Relaxed crystal structures

GaAlP2 (Pmc21), relaxed in r2SCAN:
{"group": "Pmc2_1", "cell": {"a": 3.857, "b": 6.677, "c": 6.348}, "sites": [["Ga", "2a", 0, 0.3336, 0], ["Al", "2b", 0.5, 0.8329, -0.0009], ["P", "2a", 0, 0.3336, 0.3738], ["P", "2b", 0.5, 0.8331, 0.3736]]}

GaAlP2 (P63mc), relaxed in r2SCAN:
{"group": "P6_3mc", "cell": {"a": 3.862, "c": 12.645}, "sites": [["Al", "2a", 0, 0, 0], ["Ga", "2b", "1/3", "2/3", 0.2504], ["P", "2a", 0, 0, 0.1873], ["P", "2b", "1/3", "2/3", 0.4381]]}

Ga2AlP3 (P63mc), relaxed in r2SCAN:
{"group": "P6_3mc", "cell": {"a": 3.86, "c": 18.938}, "sites": [["Ga", "2a", 0, 0, 0], ["Al", "2b", "1/3", "2/3", 0.1669], ["Ga", "2b", "1/3", "2/3", 0.8337], ["P", "2a", 0, 0, 0.1255], ["P", "2b", "1/3", "2/3", 0.292], ["P", "2b", "1/3", "2/3", 0.9583]]}

Ga2AlP3 (I-4m2), relaxed in r2SCAN:
{"group": "I-4m2", "cell": {"a": 3.863, "c": 16.377}, "sites": [["Al", "2a", 0, 0, 0], ["Ga", "4e", 0, 0, 0.3331], ["P", "4f", 0, 0.5, 0.0835], ["P", "2d", 0, 0.5, 0.75]]}
